Relaxed structures: P21/m TiS3(001) on Fm-3m SrO(100)

3 cells of TiS3(001) on 4 of SrO(100), with [100] along [001]; the film is strained by +3.2% and +0.9% in the plane and −0.7% along its normal. The learned potential PET-MAD placed the film on the substrate, for up to three pairs of terminations. DFT then relaxed up to 6 Å on each side of the interface, with the rest of the substrate held and the rest of the film rigid, and the same atoms of each slab alone.

The interface (28 O, 54 S, 28 Sr and 18 Ti atoms), relaxed in r2SCAN+rVV10:
128
Lattice="3.6408 3.6408 0 -7.2816 7.2816 0 0 0 56" pbc="T T F"
Sr 0 0 7.259
Sr -3.641 3.641 7.259
Sr 0 3.641 7.259
O -1.822 5.457 7.33
O 1.819 5.457 7.33
Sr -3.641 7.282 7.259
O -5.462 9.098 7.33
O -1.821 9.098 7.33
O -0.001 0.001 9.81
Sr -1.82 1.822 9.809
Sr 1.821 1.822 9.809
O -3.642 3.642 9.81
O -0.001 3.642 9.81
Sr -5.461 5.463 9.809
Sr -1.82 5.463 9.809
O -3.642 7.283 9.81
Sr 0 0 12.39
O -1.82 1.82 12.39
O 1.82 1.82 12.39
Sr -3.641 3.641 12.39
Sr 0 3.641 12.39
O -5.461 5.461 12.39
O -1.82 5.461 12.39
Sr -3.641 7.282 12.39
O 0 0 14.965
Sr -1.82 1.82 14.965
Sr 1.82 1.82 14.965
O -3.641 3.641 14.965
O 0 3.641 14.965
Sr -5.461 5.461 14.965
Sr -1.82 5.461 14.965
O -3.641 7.282 14.965
Sr 0 0 17.539
O -1.82 1.82 17.539
O 1.82 1.82 17.539
Sr -3.641 3.641 17.539
Sr 0 3.641 17.539
O -5.461 5.461 17.539
O -1.82 5.461 17.539
Sr -3.641 7.282 17.539
O 0 0.002 20.144
Sr -1.817 1.819 20.122
Sr 1.817 1.825 20.119
O -3.638 3.64 20.131
O 0.002 3.641 20.142
Sr -5.462 5.464 20.105
Sr -1.815 5.458 20.108
O -3.64 7.283 20.118
O -1.821 1.826 22.584
O -5.455 5.46 22.554
O -1.821 5.466 22.573
Sr -3.64 7.284 22.646
O -5.456 9.101 22.59
Sr -3.639 3.644 22.695
Sr 0.002 3.642 22.695
Sr -7.279 7.282 22.722
S 0.262 1.961 25.758
S 1.701 3.411 25.753
S -2.174 4.401 25.753
S -0.739 5.849 25.751
S -4.608 6.826 25.777
S -3.164 8.282 25.775
Ti -0.241 3.912 27.254
Ti -2.66 6.331 27.269
Ti -5.097 8.768 27.276
S -2.062 2.086 28.117
S -4.487 4.511 28.121
S -6.917 6.941 28.123
S 0.969 2.702 29.017
S -1.449 5.12 29.018
S -3.877 7.548 29.019
Ti -0.848 0.87 29.879
Ti -3.275 3.297 29.879
Ti -5.703 5.724 29.879
S -1.322 2.805 31.357
S 0.855 5.032 31.393
S -3.749 5.232 31.357
S -1.573 7.459 31.393
S -6.177 7.659 31.357
S -4 9.886 31.393
S 0.869 2.574 34.417
S -1.558 5.001 34.417
S -3.985 7.428 34.417
S -0.585 1.151 34.451
S -3.012 3.578 34.451
S -5.44 6.005 34.451
Ti -1.061 3.085 35.928
Ti -3.489 5.512 35.928
Ti -5.916 7.939 35.928
S 0.751 4.898 36.797
S -1.676 7.326 36.797
S -4.103 9.753 36.797
S 0.15 1.869 37.683
S -2.278 4.296 37.683
S -4.705 6.723 37.683
Ti 1.963 3.681 38.553
Ti -0.464 6.108 38.553
Ti -2.892 8.535 38.553
S 1.489 5.616 40.031
S -0.938 8.043 40.031
S -3.366 10.47 40.031
S 0.025 4.202 40.066
S -2.403 6.629 40.066
S -4.83 9.056 40.066
S 0.039 1.744 43.09
S 2.226 3.962 43.124
S -2.388 4.171 43.09
S -0.201 6.389 43.124
S -4.815 6.598 43.09
S -2.629 8.816 43.124
Ti -1.891 2.255 44.602
Ti -4.318 4.682 44.602
Ti -6.746 7.109 44.602
S -0.071 4.07 45.467
S -2.498 6.497 45.467
S -4.926 8.924 45.467
S -0.679 1.04 46.343
S -3.106 3.467 46.343
S -5.533 5.894 46.343
Ti 1.136 2.852 47.214
Ti -1.291 5.279 47.214
Ti -3.719 7.706 47.214
S -0.797 3.352 48.709
S 0.647 4.786 48.698
S -3.224 5.779 48.709
S -1.78 7.213 48.698
S -5.651 8.207 48.709
S -4.207 9.64 48.698

The strained slab of P21/m TiS3(001) alone (54 S and 18 Ti atoms), relaxed in r2SCAN+rVV10:
72
Lattice="3.6408 3.6408 0 -7.2816 7.2816 0 0 0 36" pbc="T T F"
S 0.255 1.972 6.526
S 1.692 3.416 6.527
S -2.173 4.399 6.526
S -0.735 5.844 6.527
S -4.599 6.826 6.525
S -3.162 8.271 6.526
Ti -0.24 3.908 8.02
Ti -2.667 6.335 8.02
Ti -5.093 8.762 8.019
S -2.063 2.085 8.881
S -4.49 4.512 8.881
S -6.917 6.94 8.881
S 0.976 2.695 9.776
S -1.452 5.123 9.776
S -3.879 7.55 9.777
Ti -0.848 0.871 10.636
Ti -3.275 3.298 10.636
Ti -5.702 5.725 10.636
S -1.322 2.805 12.114
S 0.855 5.032 12.15
S -3.749 5.233 12.114
S -1.572 7.46 12.15
S -6.176 7.66 12.114
S -3.999 9.887 12.15
S -0.585 1.152 15.208
S 0.87 2.574 15.174
S -3.012 3.579 15.208
S -1.557 5.002 15.174
S -5.439 6.006 15.208
S -3.985 7.429 15.174
Ti -1.061 3.086 16.685
Ti -3.488 5.513 16.685
Ti -5.915 7.94 16.685
S 0.752 4.899 17.554
S -1.675 7.326 17.554
S -4.102 9.754 17.554
S 0.15 1.87 18.44
S -2.277 4.297 18.44
S -4.704 6.724 18.44
Ti 1.963 3.682 19.31
Ti -0.464 6.109 19.31
Ti -2.891 8.536 19.31
S 0.025 4.202 20.823
S 1.489 5.617 20.788
S -2.402 6.63 20.823
S -0.938 8.044 20.788
S -4.829 9.057 20.823
S -3.365 10.471 20.788
S 0.04 1.745 23.848
S -2.387 4.172 23.848
S -4.814 6.599 23.848
S 2.226 3.963 23.881
S -0.201 6.39 23.881
S -2.628 8.817 23.881
Ti -1.891 2.256 25.359
Ti -4.318 4.683 25.359
Ti -6.745 7.11 25.359
S -0.071 4.071 26.224
S -2.498 6.498 26.224
S -4.925 8.925 26.224
S -0.678 1.04 27.1
S -3.106 3.467 27.1
S -5.533 5.895 27.1
Ti 1.137 2.853 27.971
Ti -1.291 5.28 27.971
Ti -3.718 7.707 27.971
S -0.796 3.353 29.466
S 0.648 4.787 29.455
S -3.223 5.78 29.466
S -1.779 7.214 29.455
S -5.65 8.207 29.466
S -4.206 9.641 29.455
